Relaxed structures: Pm-3m HoHg(111) on Fm-3m Al(111)

4 cells of HoHg(111) on 13 of Al(111), with [1-10] along [3-41]; the film is strained by −2.0% and −2.0% in the plane and +1.8% along its normal. The learned potential PET-MAD placed the film on the substrate, for up to three pairs of terminations. DFT then relaxed up to 6 Å on each side of the interface, with the rest of the substrate held and the rest of the film rigid, and the same atoms of each slab alone.

The interface (78 Al, 24 Hg and 24 Ho atoms), relaxed in r2SCAN+rVV10:
126
Lattice="-2.8127 9.7434 0 -7.0317 -7.3076 0 0 0 40.32" pbc="T T F"
Al -7.033 -4.069 7.257
Al -4.221 -4.069 7.257
Al -8.44 -1.633 7.257
Al -5.627 -1.633 7.257
Al -2.814 -1.633 7.257
Al -7.033 0.803 7.257
Al -4.221 0.803 7.257
Al -1.408 0.803 7.257
Al -8.44 3.239 7.257
Al -5.627 3.239 7.257
Al -2.814 3.239 7.257
Al -4.221 5.675 7.257
Al -2.814 8.111 7.257
Al -7.03 -5.688 9.575
Al -5.624 -3.252 9.575
Al -7.03 -0.816 9.575
Al -4.217 -0.816 9.575
Al -1.405 -0.816 9.575
Al -8.436 1.62 9.575
Al -5.624 1.62 9.575
Al -2.811 1.62 9.575
Al -7.03 4.056 9.575
Al -4.217 4.056 9.575
Al -1.405 4.056 9.575
Al -5.624 6.492 9.575
Al -2.811 6.492 9.575
Al -5.625 -4.872 11.872
Al -7.032 -2.436 11.872
Al -4.219 -2.436 11.872
Al -8.438 0 11.872
Al -5.625 0 11.872
Al -2.813 0 11.872
Al 0 0 11.872
Al -7.032 2.436 11.872
Al -4.219 2.436 11.872
Al -1.406 2.436 11.872
Al -5.625 4.872 11.872
Al -2.813 4.872 11.872
Al -4.219 7.308 11.872
Al -7.032 -4.06 14.168
Al -4.219 -4.06 14.168
Al -8.438 -1.624 14.168
Al -5.625 -1.624 14.168
Al -2.813 -1.624 14.168
Al -7.032 0.812 14.168
Al -4.219 0.812 14.168
Al -1.406 0.812 14.168
Al -8.438 3.248 14.168
Al -5.625 3.248 14.168
Al -2.813 3.248 14.168
Al -4.219 5.684 14.168
Al -2.813 8.12 14.168
Al -5.658 -3.258 16.346
Al -1.536 4.097 16.34
Al -2.811 1.605 16.391
Al -7.024 -0.831 16.485
Al -4.215 -0.846 16.5
Al -1.37 -0.828 16.525
Al -5.637 1.631 16.479
Al -8.432 1.673 16.533
Al -4.299 4.132 16.543
Al -2.805 6.526 16.51
Al -7.052 -5.68 16.599
Al -5.666 6.457 16.6
Al -7.068 4.089 16.844
Al -7.232 -3.565 18.457
Al -4.004 2.471 18.59
Al -4.614 -2.709 18.726
Al -2.623 0.198 18.681
Al -5.552 -0.088 18.795
Al -8.403 0.054 18.78
Al -2.615 4.883 18.841
Al -4.385 7.373 18.873
Al -6.945 2.256 19.015
Al -5.814 -5.472 19.408
Ho -5.555 4.809 19.774
Al -3.034 9.382 19.963
Al -6.999 -1.824 20.424
Ho -1.619 2.375 20.815
Al -5 1.83 20.888
Ho -3.794 -1.163 21.11
Ho -2.699 6.677 21.391
Hg -5.283 -3.875 21.607
Ho -8.036 2.924 22.226
Hg -3.745 4.012 22.34
Hg -6.624 0.189 22.36
Hg -1.225 -0.566 22.571
Ho -7.37 -2.523 23.368
Ho -5.589 6.157 23.392
Ho -3.934 1.212 23.586
Hg -0.942 1.936 24.128
Hg -2.616 6.93 24.453
Hg -4.722 -1.541 24.597
Hg -6.025 3.352 24.576
Ho -6.92 0.516 25.429
Ho -5.428 -4.522 25.523
Ho -1.756 -0.745 25.506
Ho -3.171 4.112 25.469
Hg -7.488 -2.401 26.566
Hg -3.973 1.253 26.566
Hg -8.895 2.471 26.566
Hg -5.379 6.125 26.566
Ho -4.676 -1.589 27.642
Ho -1.16 2.065 27.642
Ho -6.082 3.283 27.642
Ho -2.566 6.936 27.642
Hg -5.381 -4.429 28.748
Hg -1.865 -0.776 28.748
Hg -6.787 0.442 28.748
Hg -3.272 4.096 28.748
Ho -7.492 -2.404 29.836
Ho -3.976 1.25 29.836
Ho -8.898 2.468 29.836
Ho -5.382 6.122 29.836
Hg -4.68 -1.59 31
Hg -1.164 2.064 31
Hg -6.086 3.282 31
Hg -2.571 6.935 31
Ho -5.38 -4.432 32.036
Ho -1.864 -0.778 32.036
Ho -6.786 0.44 32.036
Ho -3.27 4.094 32.036
Hg -7.49 -2.401 32.944
Hg -3.974 1.253 32.944
Hg -8.896 2.471 32.944
Hg -5.38 6.124 32.944

The strained slab of Pm-3m HoHg(111) alone (24 Hg and 24 Ho atoms), relaxed in r2SCAN+rVV10:
48
Lattice="-2.8127 9.7434 0 -7.0317 -7.3076 0 0 0 25.6" pbc="T T F"
Ho -4.675 -1.583 7.12
Ho -1.14 2.1 7.122
Ho -6.073 3.312 7.128
Ho -2.551 6.945 7.119
Hg -5.37 -4.427 7.939
Hg -1.854 -0.764 7.874
Hg -6.775 0.453 7.908
Hg -3.263 4.098 7.93
Ho -7.479 -2.372 9.126
Ho -3.954 1.255 9.096
Ho -8.899 2.474 9.106
Ho -5.359 6.163 9.108
Hg -4.661 -1.567 10.242
Hg -1.15 2.088 10.234
Hg -6.066 3.308 10.219
Hg -2.557 6.957 10.248
Ho -5.367 -4.433 11.31
Ho -1.856 -0.766 11.325
Ho -6.773 0.456 11.318
Ho -3.269 4.093 11.316
Hg -7.483 -2.405 12.332
Hg -3.967 1.249 12.332
Hg -8.889 2.467 12.332
Hg -5.373 6.121 12.332
Ho -4.67 -1.593 13.408
Ho -1.154 2.061 13.408
Ho -6.077 3.279 13.408
Ho -2.561 6.932 13.408
Hg -5.375 -4.433 14.513
Hg -1.86 -0.78 14.513
Hg -6.782 0.438 14.513
Hg -3.266 4.092 14.513
Ho -7.486 -2.408 15.602
Ho -3.97 1.246 15.602
Ho -8.893 2.464 15.602
Ho -5.377 6.118 15.602
Hg -4.674 -1.594 16.766
Hg -1.159 2.06 16.766
Hg -6.081 3.278 16.766
Hg -2.565 6.931 16.766
Ho -5.374 -4.436 17.802
Ho -1.859 -0.782 17.802
Ho -6.781 0.436 17.802
Ho -3.265 4.09 17.802
Hg -7.484 -2.405 18.709
Hg -3.968 1.249 18.709
Hg -8.89 2.467 18.709
Hg -5.374 6.12 18.709

The interface (78 Al, 24 Hg and 24 Ho atoms), relaxed in r2SCAN+rVV10:
126
Lattice="-2.8127 9.7434 0 -7.0317 -7.3076 0 0 0 40.32" pbc="T T F"
Al -7.033 -4.069 7.441
Al -4.221 -4.069 7.441
Al -8.44 -1.633 7.441
Al -5.627 -1.633 7.441
Al -2.814 -1.633 7.441
Al -7.033 0.803 7.441
Al -4.221 0.803 7.441
Al -1.408 0.803 7.441
Al -8.44 3.239 7.441
Al -5.627 3.239 7.441
Al -2.814 3.239 7.441
Al -4.221 5.675 7.441
Al -2.814 8.111 7.441
Al -7.03 -5.688 9.759
Al -5.624 -3.252 9.759
Al -7.03 -0.816 9.759
Al -4.217 -0.816 9.759
Al -1.405 -0.816 9.759
Al -8.436 1.62 9.759
Al -5.624 1.62 9.759
Al -2.811 1.62 9.759
Al -7.03 4.056 9.759
Al -4.217 4.056 9.759
Al -1.405 4.056 9.759
Al -5.624 6.492 9.759
Al -2.811 6.492 9.759
Al -5.625 -4.872 12.056
Al -7.032 -2.436 12.056
Al -4.219 -2.436 12.056
Al -8.438 0 12.056
Al -5.625 0 12.056
Al -2.813 0 12.056
Al 0 0 12.056
Al -7.032 2.436 12.056
Al -4.219 2.436 12.056
Al -1.406 2.436 12.056
Al -5.625 4.872 12.056
Al -2.813 4.872 12.056
Al -4.219 7.308 12.056
Al -7.032 -4.06 14.352
Al -4.219 -4.06 14.352
Al -8.438 -1.624 14.352
Al -5.625 -1.624 14.352
Al -2.813 -1.624 14.352
Al -7.032 0.812 14.352
Al -4.219 0.812 14.352
Al -1.406 0.812 14.352
Al -8.438 3.248 14.352
Al -5.625 3.248 14.352
Al -2.813 3.248 14.352
Al -4.219 5.684 14.352
Al -2.813 8.12 14.352
Al -5.647 -3.257 16.605
Al -1.409 -0.81 16.643
Al -2.797 1.619 16.598
Al -8.454 1.656 16.602
Al -7.033 4.073 16.647
Al -7.042 -5.684 16.704
Al -7.029 -0.776 16.663
Al -4.254 -0.804 16.662
Al -5.622 1.598 16.671
Al -4.237 4.066 16.66
Al -1.422 4.063 16.651
Al -5.624 6.512 16.662
Al -2.817 6.49 16.663
Al -4.338 -2.468 18.884
Al -7.07 -2.364 18.866
Al -2.862 -0.042 18.866
Al -8.439 0.117 18.888
Al -6.986 2.436 18.869
Al -4.143 2.377 18.884
Al -5.617 -4.848 18.991
Al -0.017 -0.016 18.991
Al -1.435 2.467 18.992
Al -5.642 4.912 18.995
Al -2.85 4.868 18.986
Al -4.208 7.304 18.982
Al -5.627 0.028 19.657
Hg -3.116 -1.728 21.145
Hg -8.41 -1.307 21.148
Hg -7.036 -5.673 21.224
Hg -5.388 3.041 21.156
Ho -5.925 -2.897 21.641
Ho -2.964 1.221 21.627
Ho -8.024 1.71 21.645
Ho -4.241 5.681 21.847
Hg -5.624 0.008 22.99
Hg -1.997 3.724 23.12
Hg -7.051 4.732 23.121
Hg -3.64 8.6 23.127
Ho -3.569 -2.068 24.116
Ho -8.449 -0.765 24.117
Ho -4.878 2.821 24.125
Ho -7.049 -5.684 24.151
Hg -7.699 2.055 25.133
Hg -6.388 -2.827 25.154
Hg -2.82 0.745 25.153
Hg -4.229 5.681 25.208
Ho -5.631 0.001 26.231
Ho -2.115 3.655 26.231
Ho -7.037 4.873 26.231
Ho -3.521 8.527 26.231
Hg -7.037 -5.682 27.307
Hg -3.521 -2.028 27.307
Hg -8.443 -0.81 27.307
Hg -4.928 2.843 27.307
Ho -6.333 -2.842 28.385
Ho -2.817 0.812 28.385
Ho -7.739 2.03 28.385
Ho -4.223 5.683 28.385
Hg -5.633 -0.004 29.578
Hg -2.117 3.65 29.578
Hg -7.04 4.868 29.578
Hg -3.524 8.522 29.578
Ho -7.035 -5.691 30.648
Ho -3.519 -2.037 30.648
Ho -8.442 -0.819 30.648
Ho -4.926 2.834 30.648
Hg -6.333 -2.848 31.965
Hg -2.817 0.806 31.965
Hg -7.739 2.024 31.965
Hg -4.223 5.678 31.965
Ho -5.631 -0.008 32.764
Ho -2.115 3.645 32.764
Ho -7.037 4.863 32.764
Ho -3.521 8.517 32.764

The strained slab of Pm-3m HoHg(111) alone (24 Hg and 24 Ho atoms), relaxed in r2SCAN+rVV10:
48
Lattice="-2.8127 9.7434 0 -7.0317 -7.3076 0 0 0 25.6" pbc="T T F"
Hg -7.037 -5.696 7.026
Hg -3.521 -2.043 7.03
Hg -8.444 -0.825 7.03
Hg -4.928 2.83 7.028
Ho -6.332 -2.849 7.887
Ho -2.815 0.808 7.885
Ho -7.739 2.027 7.885
Ho -4.223 5.678 7.889
Hg -5.627 0.002 8.869
Hg -2.111 3.656 8.88
Hg -7.034 4.873 8.882
Hg -3.518 8.527 8.878
Ho -7.035 -5.689 10.02
Ho -3.521 -2.03 10.019
Ho -8.437 -0.814 10.02
Ho -4.926 2.834 10.019
Hg -6.33 -2.84 11.181
Hg -2.813 0.815 11.183
Hg -7.736 2.033 11.182
Hg -4.22 5.687 11.177
Ho -5.626 0.001 12.186
Ho -2.111 3.655 12.186
Ho -7.033 4.872 12.186
Ho -3.517 8.526 12.186
Hg -7.033 -5.683 13.262
Hg -3.517 -2.029 13.262
Hg -8.439 -0.811 13.262
Hg -4.923 2.843 13.262
Ho -6.328 -2.843 14.34
Ho -2.812 0.811 14.34
Ho -7.735 2.029 14.34
Ho -4.219 5.683 14.34
Hg -5.629 -0.004 15.533
Hg -2.113 3.649 15.533
Hg -7.035 4.867 15.533
Hg -3.519 8.521 15.533
Ho -7.031 -5.692 16.603
Ho -3.515 -2.038 16.603
Ho -8.437 -0.82 16.603
Ho -4.921 2.834 16.603
Hg -6.329 -2.848 17.92
Hg -2.813 0.805 17.92
Hg -7.735 2.023 17.92
Hg -4.219 5.677 17.92
Ho -5.626 -0.009 18.719
Ho -2.111 3.645 18.719
Ho -7.033 4.863 18.719
Ho -3.517 8.516 18.719
